Relaxed structures: P4/nmm CuMnAs(100) on R-3m Sb2Te3(0001)

2 cells of CuMnAs(100) on 3 of Sb2Te3(0001), with [01-1] along [10-10]; the film is strained by +2.5% and −1.8% in the plane and −0.4% along its normal. The learned potential PET-MAD placed the film on the substrate, for up to three pairs of terminations. DFT then relaxed up to 6 Å on each side of the interface, with the rest of the substrate held and the rest of the film rigid, and the same atoms of each slab alone.

The interface (14 As, 14 Cu, 14 Mn, 18 Sb and 27 Te atoms), relaxed in r2SCAN+rVV10:
87
Lattice="0 7.4168 0 -6.4231 -3.7084 0 0 0 56" pbc="T T F"
Te -4.277 0 6.51
Te -6.418 3.709 6.51
Te -2.136 3.709 6.51
Sb -4.278 -2.469 8.201
Sb -6.419 1.239 8.201
Sb -2.137 1.239 8.201
Te -6.421 -1.234 10.174
Te -2.139 -1.234 10.174
Te -4.28 2.474 10.174
Sb -4.282 0 12.141
Sb 0 0 12.141
Sb -2.141 3.708 12.141
Te -4.282 -2.472 13.842
Te -2.141 1.236 13.842
Te 0 4.944 13.842
Te -2.141 -1.236 16.871
Te -4.282 2.472 16.871
Te 0 2.472 16.871
Sb -4.282 0 18.572
Sb 0 0 18.572
Sb -2.141 3.708 18.572
Te -4.282 -2.472 20.546
Te -2.141 1.236 20.546
Te 0 4.944 20.546
Sb -2.141 -1.236 22.52
Sb -4.282 2.472 22.52
Sb 0 2.472 22.52
Te -4.282 0 24.221
Te 0 0 24.221
Te -2.141 3.708 24.221
Te -4.282 -2.472 27.25
Te -2.141 1.236 27.25
Te 0 4.944 27.25
Sb -2.141 -1.236 28.951
Sb -4.282 2.472 28.951
Sb 0 2.472 28.951
Te -4.299 0.013 30.851
Te -6.386 3.695 30.86
Te -2.132 3.738 30.91
Sb -2.403 0.876 32.74
Sb -2.139 5.303 33.325
Sb -4.943 -2.824 33.58
Te -4.644 1.956 34.379
Te -1.027 3.726 36.147
Te -4.139 -1.59 36.234
As -1.042 -0.022 37.918
As -4.306 1.853 37.971
Cu -1.913 2.251 38.02
Cu -5.076 4.166 37.99
Mn -2.26 5.165 38.047
Mn -5.612 -0.325 38.098
Mn -2.925 0.451 39.732
Mn -6.159 2.332 39.745
Cu -0.239 1.415 39.816
Cu -3.458 3.286 39.834
As -4.185 -1.716 39.872
As -0.992 3.842 39.908
Mn -5.543 -0.351 41.713
As -1.076 -0.027 41.701
As -4.299 1.832 41.696
Cu -1.852 2.348 41.706
Cu -5.053 4.224 41.699
Mn -2.339 5.225 41.73
As -4.196 -1.708 43.57
Mn -2.924 0.496 43.57
Cu -0.227 1.459 43.57
Mn -6.135 2.35 43.57
Cu -3.438 3.313 43.57
As -0.985 3.855 43.57
Mn -5.559 -0.36 45.452
As -1.075 -0.01 45.452
As -4.286 1.845 45.452
Cu -1.832 2.386 45.452
Cu -5.044 4.24 45.452
Mn -2.347 5.203 45.452
As -4.196 -1.708 47.334
Mn -2.924 0.496 47.334
Cu -0.227 1.459 47.334
Mn -6.135 2.35 47.334
Cu -3.438 3.313 47.334
As -0.985 3.855 47.334
Mn -5.559 -0.36 49.215
As -1.075 -0.01 49.215
As -4.286 1.845 49.215
Cu -1.832 2.386 49.215
Cu -5.044 4.24 49.215
Mn -2.347 5.203 49.215

The strained slab of P4/nmm CuMnAs(100) alone (14 As, 14 Cu and 14 Mn atoms), relaxed in r2SCAN+rVV10:
42
Lattice="0 7.4168 0 -6.4231 -3.7084 0 0 0 25.6" pbc="T T F"
As -1.008 0.292 7.068
As -4.219 2.146 7.068
Mn -5.49 -0.055 7.384
Cu -1.842 2.556 7.362
Cu -5.054 4.41 7.362
Mn -2.278 5.508 7.384
Mn -2.919 0.691 8.942
Mn -6.13 2.545 8.942
As -4.19 -1.511 9.062
Cu -0.254 1.598 9.118
Cu -3.465 3.452 9.118
As -0.978 4.052 9.062
Mn -5.545 -0.15 10.935
As -1.08 0.167 10.938
As -4.292 2.021 10.938
Cu -1.831 2.575 10.941
Cu -5.042 4.43 10.941
Mn -2.334 5.413 10.935
As -4.189 -1.509 12.8
Mn -2.916 0.695 12.8
Cu -0.22 1.658 12.8
Mn -6.128 2.549 12.8
Cu -3.431 3.512 12.8
As -0.977 4.053 12.8
Mn -5.552 -0.161 14.682
As -1.067 0.189 14.682
As -4.279 2.043 14.682
Cu -1.825 2.585 14.682
Cu -5.037 4.439 14.682
Mn -2.34 5.402 14.682
As -4.189 -1.509 16.563
Mn -2.916 0.695 16.563
Cu -0.22 1.658 16.563
Mn -6.128 2.549 16.563
Cu -3.431 3.512 16.563
As -0.977 4.053 16.563
Mn -5.552 -0.161 18.445
As -1.067 0.189 18.445
As -4.279 2.043 18.445
Cu -1.825 2.585 18.445
Cu -5.037 4.439 18.445
Mn -2.34 5.402 18.445
